Relaxed structures: amorphous Hf65Si18Zr17 oxide

A learned potential made each cell by melting and quenching, and DFT then relaxed it at 0 K.

A cell of the glass, with its volume free (Hf22O68Si6Zr6), relaxed in r2SCAN+rVV10:
102
Lattice="10.7292 0 0 0 10.7292 0 0 0 10.7292" pbc="T T T"
O 6.232 4.398 0.045
Hf 0.281 1.219 0.185
O 3.712 4.052 0.213
O 3.676 8.659 0.243
Hf 5.115 2.511 0.264
O 6.655 9.78 0.256
O 8.92 7.507 0.478
O 5.849 7.314 0.882
Hf 4.9 5.502 1.048
O 4.616 0.857 1.179
Hf 1.929 3.899 1.244
O 8.822 0.504 1.338
Hf 1.809 9.212 1.436
O 0.239 2.762 1.599
Hf 5.191 9.365 1.591
O 0.631 5.519 1.653
O 8.284 3.821 1.834
O 0.942 0.242 1.859
Si 9.12 7.96 2.041
O 5.235 3.535 2.189
O 10.687 8.405 2.202
O 3.337 5.487 2.307
O 2.611 2.411 2.5
O 3.381 9.918 2.478
O 8.01 8.938 2.645
O 2.251 7.743 2.885
O 9.163 6.652 2.991
O 5.993 10.601 3.148
Hf 3.835 0.981 3.171
O 5.003 8.066 3.236
Zr 8.486 0.143 3.262
Hf 0.651 6.691 3.326
Hf 0.643 1.736 3.357
Si 8.449 3.486 3.395
O 9.251 2.074 3.607
Si 5.447 3.642 3.799
Hf 3.725 6.659 4.039
O 6.982 3.217 4.067
O 10.355 10.6 4.123
O 9.17 4.566 4.314
O 5.016 5.093 4.35
O 0.998 3.409 4.432
O 2.161 0.72 4.476
O 4.582 2.426 4.523
Hf 6.045 9.15 4.667
O 1.926 6.041 4.852
O 6.937 7.275 4.921
Hf 8.748 6.383 5
O 10.503 7.511 5.021
O 7.803 10.163 5.122
O 4.51 10.522 5.414
Hf 0.946 10.3 5.658
O 2.117 8.6 5.843
O 4.484 7.512 5.881
O 0.136 1.485 6.286
Zr 0.943 3.661 6.311
O 10.349 5.453 6.391
Hf 4.445 1.643 6.461
O 7.374 5.137 6.458
Hf 1.099 6.925 6.612
O 6.063 2.664 6.782
O 6.273 9.04 6.761
Hf 6.253 6.961 6.945
O 8.471 7.401 6.868
Zr 3.867 9.222 7.045
Zr 8.377 9.544 6.999
O 2.694 2.546 7.115
O 10.449 9.372 7.126
Si 6.476 4.073 7.407
O 2.104 5.2 7.352
O 2.072 10.415 7.5
Si 10.063 1.72 7.738
O 10.045 3.361 7.663
O 5.147 5.021 7.716
O 8.73 0.785 7.861
O 4.378 0.302 7.998
Zr 9.012 5.471 8.002
O 7.602 3.891 8.547
O 10.721 6.994 8.499
O 2.593 8.049 8.453
O 0.539 1.22 8.728
O 5.064 8.127 8.683
O 7.253 6.518 8.762
Hf 2.642 1.188 8.905
Hf 3.329 4.506 8.866
O 7.895 9.314 8.92
Hf 0.741 9.296 8.975
O 4.233 2.615 9.085
Si 3.76 7.778 9.609
O 1.567 4.913 10.006
O 9.369 5.093 9.979
O 3.909 6.209 9.973
O 9.354 2.092 10.081
O 10.079 10.152 10.112
Hf 8.147 0.286 10.15
Zr 7.173 7.888 10.179
O 1.956 10.457 10.213
O 6.866 1.875 10.354
O 1.958 2.351 10.463
Hf 0.217 6.25 10.494
Hf 8.114 3.593 10.606
O 1.125 8.027 10.604

A cell of the glass, with its volume free (Hf22O68Si6Zr6), relaxed in r2SCAN+rVV10:
102
Lattice="10.8992 0 0 0 10.8992 0 0 0 10.8992" pbc="T T T"
O 9.104 3.402 0.069
Hf 1.509 7.824 0.095
O 2.298 5.954 0.309
O 4.681 4.847 0.607
Hf 5.122 9.039 0.555
Hf 2.45 3.964 0.935
O 3.196 8.523 0.894
O 3.844 2.399 1.022
O 0.845 2.708 1.025
O 10.643 7.379 0.978
Zr 6.27 6.016 1.087
O 10.28 0.525 1.205
O 0.965 9.5 1.297
Hf 9.802 9.487 1.273
O 8.283 6.963 1.442
Si 8.964 3.785 1.628
O 7.433 4.319 1.926
O 6.004 7.986 1.911
O 4.441 10.429 1.942
O 10.079 4.864 2.093
O 7.977 10.047 2.354
O 9.178 2.419 2.504
Hf 2.552 9.577 2.616
O 2.22 0.759 2.693
Hf 0.388 1.544 2.705
Hf 4.372 1.352 2.751
O 2.447 4.681 2.812
O 6.362 1.826 2.926
Zr 10.544 6.571 3.036
O 1.548 7.49 2.974
Hf 7.723 7.958 3.12
O 9.768 8.6 3.151
Hf 8.065 0.871 3.434
O 4.618 3.548 3.375
O 6.32 6.052 3.482
Zr 6.593 3.91 3.814
O 10.079 0.393 3.962
Si 3.525 4.581 3.974
O 0.575 2.898 4.116
O 3.627 8.574 4.173
O 8.933 6.479 4.287
O 4.149 0.504 4.534
O 1.54 9.76 4.554
O 8.016 2.922 4.828
O 3.735 6.021 4.76
O 0.96 5.435 4.876
Hf 2.04 7.361 4.88
O 6.981 8.395 4.874
Hf 10.516 9.7 5.135
O 7.466 0.193 5.187
Si 1.236 3.862 5.173
O 0.018 7.715 5.189
O 2.908 3.714 5.266
Hf 5.703 6.816 5.423
O 5.639 4.501 5.541
Zr 3.609 9.964 5.748
O 5.119 8.63 6.318
O 7.408 6.304 6.383
Hf 9.398 6.826 6.386
Hf 6.858 9.775 6.446
Zr 8.82 3.142 6.634
O 0.885 3.23 6.631
O 8.982 8.949 6.645
O 2.333 8.432 6.732
O 9.875 4.861 6.922
O 0.16 10.382 6.927
Hf 4.255 4.367 7.003
O 5.091 0.002 7.147
O 2.611 0.564 7.11
O 9.6 1.464 7.271
O 5.097 6.232 7.405
O 0.505 6.781 7.455
Hf 0.714 1.353 7.621
O 4.333 2.509 7.713
O 7.478 3.801 7.83
O 2.623 5.21 7.821
Si 4.009 0.934 7.901
Si 1.516 7.916 8.04
Hf 0.651 4.795 8.222
Hf 6.924 5.612 8.308
O 7.562 10.418 8.263
O 8.645 6.863 8.431
Hf 9.7 10.018 8.597
O 0.333 2.92 9.017
O 5.185 4.467 8.971
O 0.561 8.726 9.105
O 2.631 7.499 9.174
O 0.263 0.408 9.322
O 3.836 0.864 9.499
Si 7.191 0.38 9.654
O 6.421 1.783 9.699
Hf 3.785 5.84 9.745
O 10.828 5.667 9.833
O 2.889 3.81 9.886
O 8.775 0.616 9.984
Hf 4.65 2.681 10.036
O 7.416 5.648 10.319
O 9.207 8.888 10.302
Zr 9.218 6.706 10.4
O 5.214 7.205 10.414
Hf 10.341 1.906 10.552
O 6.405 10.205 10.554

A cell of the glass, with its volume free (Hf22O66Si6Zr5), relaxed in r2SCAN+rVV10:
99
Lattice="10.7425 0 0 0 10.7425 0 0 0 10.7425" pbc="T T T"
Zr 5.254 8.881 0.025
O 5.019 0.461 0.176
Hf 10.736 7.308 0.215
O 9.156 9.485 0.184
Hf 3.087 0.811 0.366
Si 9.218 2.968 0.4
Hf 6.353 4.883 0.358
O 8.371 1.557 0.588
O 5.643 6.811 0.57
O 8.354 4.272 0.812
O 3.18 2.666 0.944
Zr 10.401 0.344 1.209
O 6.781 9.815 1.159
O 0.541 9.208 1.334
Hf 6.589 1.137 1.397
O 10.428 2.581 1.425
O 5.793 3.032 1.422
O 1.676 6.857 1.503
O 9.206 7.034 1.596
O 3.721 5.281 1.831
O 4.418 8.554 1.811
Hf 2.403 8.734 2.069
O 2.928 0.018 2.172
Zr 8.269 8.79 2.198
O 6.691 5.432 2.345
Hf 8.714 5.277 2.64
Hf 4.064 3.292 2.693
Hf 5.162 6.834 2.687
O 9.128 10.55 2.66
O 0.63 0.862 2.999
O 10.739 4.945 2.978
O 1.991 3.454 3.202
Hf 1.998 5.531 3.218
O 6.73 8.128 3.227
O 8.671 3.327 3.283
O 6.897 1.336 3.354
Hf 0.062 2.853 3.509
O 3.202 7.343 3.586
O 1.574 9.354 3.836
O 4.068 1.765 3.901
Hf 2.61 0.488 4.179
O 9.019 8.597 4.156
Si 7.849 2.285 4.257
O 3.895 4.77 4.268
Hf 10.311 10.154 4.445
O 8.668 5.829 4.539
O 5.887 6.448 4.557
O 9.241 1.452 4.693
O 1.332 6.254 4.945
Hf 7.584 7.45 5.148
O 3.623 9.835 5.349
O 1.056 0.986 5.404
Hf 2.327 8.068 5.404
O 7.146 3.11 5.456
O 10.601 3.514 5.467
O 0.431 8.585 5.723
Hf 10.311 5.538 5.865
Hf 4.796 5.563 5.892
O 9.647 10.408 6.335
O 3.966 7.276 6.406
Hf 10.199 1.648 6.601
O 9.138 7.16 6.636
O 6.616 8.405 6.644
O 6.776 5.773 6.753
Hf 4.892 9.285 6.901
O 5.841 0.289 7.202
O 4.823 3.976 7.154
Zr 7.253 3.851 7.413
O 9.154 4.58 7.423
O 0.728 5.858 7.435
O 8.24 1.786 7.476
O 2.246 8.851 7.552
Hf 0.026 9.062 7.566
O 0.713 2.649 7.985
O 0.494 0.257 8.05
Si 6.908 1.058 8.124
Zr 7.993 6.809 8.307
O 8.977 8.876 8.449
O 6.157 2.401 8.742
Hf 4.095 3.174 8.76
Hf 0.165 4.611 8.843
O 4.395 8.963 8.808
Si 1.302 1.396 8.854
O 2.957 1.4 8.896
O 2.354 4.152 9.109
O 7.11 5.116 9.225
Si 2.638 8.5 9.16
O 7.395 0.096 9.335
O 0.897 8.367 9.441
O 9.579 6.418 9.489
O 3.091 6.993 9.638
O 9.681 3.16 9.655
O 7.025 8.24 9.71
Si 8.128 9.45 9.672
O 4.628 4.466 10.131
O 1.032 1.021 10.426
O 0.759 5.378 10.632
O 2.916 9.396 10.615
Hf 2.819 5.397 10.679

A cell of the glass, with its volume free (Hf21O66Si6Zr6), relaxed in r2SCAN+rVV10:
99
Lattice="10.5981 0 0 0 10.5981 0 0 0 10.5981" pbc="T T T"
O 8.906 5.395 0.34
O 0.745 6.517 0.295
O 7.482 2.814 0.391
O 0.003 2.354 0.552
O 4.532 7.77 0.757
Hf 8.004 7.219 0.933
Si 1.377 1.6 1.076
O 5.348 1.966 1.344
O 3.804 10.27 1.264
O 8.699 0.714 1.464
O 2.534 2.572 1.597
O 3.508 5.433 1.896
O 9.506 8.2 1.861
O 0.476 4.458 1.965
Zr 1.7 6.176 2.017
Hf 7.237 1.856 2.231
Zr 4.212 3.533 2.265
O 0.976 0.614 2.363
Hf 9.841 9.987 2.461
O 6.263 0.026 2.607
Hf 4.789 7.066 2.615
O 2.496 7.909 2.647
Si 4.617 10.413 2.618
O 6.809 7.702 2.659
O 5.79 5.193 2.961
O 8.423 3.204 3.218
O 3.761 0.919 3.523
O 4.752 9.012 3.481
O 5.898 2.714 3.552
Hf 10.226 4.186 3.756
O 0.936 6.1 3.862
O 8.626 10.255 4.024
O 8.686 5.47 4.097
O 0.487 9.419 4.145
O 3.579 3.727 4.214
Hf 6.935 4.339 4.328
Hf 6.781 9.293 4.255
Hf 1.634 0.724 4.464
O 0.359 2.414 4.49
O 3.8 6.611 4.568
Zr 2.016 7.826 4.571
O 6.28 0.583 5.139
Hf 4.708 1.952 5.077
O 2.786 9.753 5.191
O 8.31 8.032 5.252
O 6.858 6.045 5.667
O 2.742 1.847 5.833
Hf 9.671 9.401 5.768
O 5.545 3.668 5.855
O 10.234 4.503 5.869
Hf 3.906 5.037 5.869
O 5.592 8.501 5.894
O 8.238 2.59 5.977
Hf 9.018 6.188 5.957
O 0.243 7.365 6.009
O 0.29 0.481 6.138
Zr 10.207 2.559 6.531
O 2.064 5.413 6.521
Si 6.15 7.136 6.658
O 2.549 7.897 6.85
Hf 3.931 9.49 6.835
O 7.898 10.049 6.864
O 4.775 0.91 7.001
Zr 7.153 1.306 7.053
Si 1.417 6.761 7.089
O 4.894 6.308 7.234
O 8.431 5.59 7.739
O 10.027 9.088 7.741
Hf 3.008 1.893 7.854
O 9.264 1.307 8.006
O 1.046 2.113 8.028
O 3.699 3.811 7.953
O 6.881 7.735 7.99
O 2.449 10.432 7.966
Hf 0.449 0.079 8.465
O 6.714 3.055 8.473
O 0.629 6.553 8.457
O 4.445 8.989 8.753
Hf 8.128 9.267 8.88
O 9.456 3.505 9.195
O 7.098 0.582 9.268
Hf 7.753 4.653 9.29
Si 3.45 4.56 9.438
O 3.624 6.136 9.443
O 4.038 1.112 9.496
Hf 5.273 7.279 9.591
Si 0.328 7.56 9.718
O 1.349 8.819 9.73
O 9.321 7.777 9.828
O 1.95 4.153 9.869
O 9.657 10.369 9.945
Hf 5.648 2.149 9.99
Hf 8.891 1.643 10.065
Hf 3.163 9.878 10.081
O 6.571 5.94 10.319
O 1.636 0.668 10.355
O 4.541 3.826 10.424
O 7 8.553 10.423
Zr 0.092 4.395 10.544

A cell of the glass, with its volume free (Hf22O68Si6Zr6), relaxed in r2SCAN+rVV10:
102
Lattice="10.7736 0 0 0 10.7736 0 0 0 10.7736" pbc="T T T"
O 8.156 5.52 0.05
O 9.687 1.998 0.057
O 4.036 1.08 0.378
Zr 3.43 9.666 0.5
Hf 8.421 0.376 0.602
O 6.584 1.27 0.828
O 9.678 7.579 0.787
O 7.136 9.582 0.818
O 1.545 2.267 1.144
O 3.604 4.167 1.074
O 10.695 4.805 1.058
O 10.328 10.505 1.297
O 6.218 4.399 1.433
Hf 5.238 2.567 1.514
O 1.457 8.806 1.535
Zr 10.563 2.806 1.711
O 7.023 7.302 1.739
O 2.227 6.054 1.878
Hf 0.32 6.742 1.96
O 8.545 3.605 2.12
Hf 7.772 5.524 2.212
O 4.463 9.395 2.179
Si 3.11 4.828 2.515
O 8.759 1.197 2.555
Hf 6.456 8.995 2.662
O 4.047 2.042 2.944
Hf 0.59 10.259 2.947
O 4.436 5.543 3.029
Si 8.095 2.505 3.218
O 9.587 5.861 3.178
O 0.423 1.696 3.442
O 8.305 9.114 3.357
O 6.526 2.379 3.534
O 2.196 3.926 3.472
O 2.452 10.674 3.552
O 0.273 8.147 3.73
O 6.858 5.618 4
Hf 2.457 2.007 4.05
O 5.442 7.81 4.107
Si 5.335 6.17 4.208
O 2.779 7.726 4.252
Hf 3.894 9.376 4.323
O 5.706 10.401 4.273
O 8.961 3.08 4.511
O 0.888 5.854 4.841
Si 1.346 7.385 4.828
O 10.434 10.448 4.77
Hf 9.306 8.828 4.921
Hf 9.785 5.102 5.097
Hf 5.995 1.327 5.295
O 3.938 1.658 5.548
O 4.56 5.677 5.507
O 7.963 0.754 5.58
Hf 10.031 1.566 5.566
O 1.365 1.419 5.838
O 9.336 6.988 5.756
O 10.75 3.593 6.178
O 3.495 9.831 6.235
O 6.09 3.363 6.298
O 1.056 8.081 6.254
O 7.931 8.954 6.347
O 8.208 5.085 6.491
Zr 2.856 0.754 6.98
Si 7.459 3.787 7.089
O 3.049 3.969 7.079
Hf 4.795 4.863 7.226
O 8.464 2.581 7.315
Hf 7.83 7.146 7.272
O 9.793 0.498 7.409
O 5.997 0.671 7.387
O 5.877 6.752 7.399
Hf 7.805 10.589 7.559
Hf 1.232 4.063 7.742
Si 1.552 7.573 7.744
O 3.155 7.386 7.842
O 0.861 6.073 8.032
O 6.776 4.441 8.405
O 1.051 1.995 8.509
O 3.741 1.502 8.622
O 7.015 8.794 8.628
O 0.975 8.734 8.685
Zr 9.741 2.015 8.827
O 10.095 4.026 8.893
O 8.966 7.002 8.892
Hf 4.891 7.909 8.869
O 4.391 5.454 9.258
O 7.752 0.925 9.357
Hf 5.557 1.047 9.568
O 4.746 9.844 9.646
O 1.994 4.069 9.701
Hf 10.074 5.663 9.986
O 9.192 9.663 9.986
O 5.413 3 10.122
Hf 2.382 1.943 10.177
O 6.115 6.978 10.17
Hf 6.184 4.913 10.26
O 1.809 10.686 10.377
O 3.542 7.742 10.514
Hf 7.851 7.98 10.539
Zr 0.306 9.128 10.532
Zr 2.776 5.742 10.557
O 0.947 6.79 10.578

A cell of the glass, with its volume free (Hf22O66Si6Zr5), relaxed in r2SCAN+rVV10:
99
Lattice="10.6883 0 0 0 10.6883 0 0 0 10.6883" pbc="T T T"
O 0.67 1.773 0.196
O 8.81 7.668 0.207
Si 3.313 0.302 0.269
Zr 7.087 6.21 0.345
O 0.559 6.507 0.309
O 3.615 6.821 0.344
Hf 9.376 2.892 0.478
O 4.861 10.571 0.53
O 4.009 3.902 0.6
O 8.859 5.093 0.687
Hf 2.084 7.85 0.953
O 2.317 9.921 0.975
O 8.973 1.094 1.24
O 6.018 2.184 1.192
Zr 2.043 3.256 1.218
O 6.354 7.754 1.246
O 0.141 4.048 1.329
Si 10.322 5.6 1.304
Zr 0.219 0.059 1.393
O 3.277 1.51 1.396
Hf 7.812 8.986 1.412
Si 5.313 3.63 1.528
O 6.295 4.854 1.6
O 0.231 8.679 1.55
O 6.795 10.597 2.342
Hf 4.994 0.814 2.526
O 0.84 1.723 2.674
O 2.248 4.477 2.706
O 10.538 6.176 2.813
O 2.241 7.649 2.949
O 9.627 10.16 2.89
O 4.664 3.188 3.001
O 8.415 8.009 3.126
O 8.579 2.936 3.156
Hf 8.374 0.977 3.344
Hf 10.5 8.228 3.542
O 3.92 10.178 3.723
O 5.722 7.742 4.043
Si 0.579 2.141 4.232
Hf 3.828 7.941 4.182
O 5.901 1.613 4.291
Hf 1.398 5.368 4.277
O 0.143 3.718 4.375
Si 5.446 3.234 4.468
O 6.642 4.258 4.549
O 1.016 9.778 4.614
O 3.383 6.047 4.72
O 10 1.26 4.84
O 7.701 10.446 4.886
O 1.932 1.757 5.049
Hf 8.61 3.928 4.967
Hf 7.361 8.355 4.963
O 8.745 5.88 5.205
O 0.572 7.022 5.161
O 9.471 8.707 5.294
Hf 2.711 10.636 5.336
O 4.432 3.391 5.718
O 3.263 8.656 5.976
Hf 6.361 0.623 6.149
O 7.656 2.319 6.107
Hf 10.398 10.251 6.215
O 1.745 4.799 6.313
O 6.043 9.343 6.339
O 4.284 0.747 6.48
Hf 3.818 5.22 6.502
Hf 9.72 6.98 6.556
O 9.817 3.801 6.812
O 7.817 7.742 6.855
O 5.574 6.034 7.016
O 1.571 10.359 7.217
O 9.787 0.936 7.618
O 10.116 8.763 7.733
Zr 3.632 2.056 7.899
O 1.629 2.422 7.897
Hf 8.502 2.666 7.922
O 7.586 4.504 7.95
Zr 0.722 4.327 8.046
Hf 2.984 8.524 8.014
O 7.011 0.433 8.062
O 3.812 4.02 8.139
O 3.103 6.523 8.073
Si 6.52 5.646 8.248
O 10.489 6.244 8.316
Hf 6.691 8.911 8.263
O 4.745 8.905 8.685
Hf 0.625 1.012 8.956
O 7.115 6.997 9.034
O 5.065 1.819 9.175
O 10.133 3.026 9.231
O 2.752 0.624 9.461
O 5.703 5.212 9.64
Hf 10.382 8.056 9.623
O 1.705 8.361 9.566
Hf 3.624 5.302 9.791
O 7.814 2.457 9.885
O 1.857 4.316 9.963
O 7.279 9.753 10.142
O 10.479 10.142 10.085
Hf 6.491 0.95 10.161
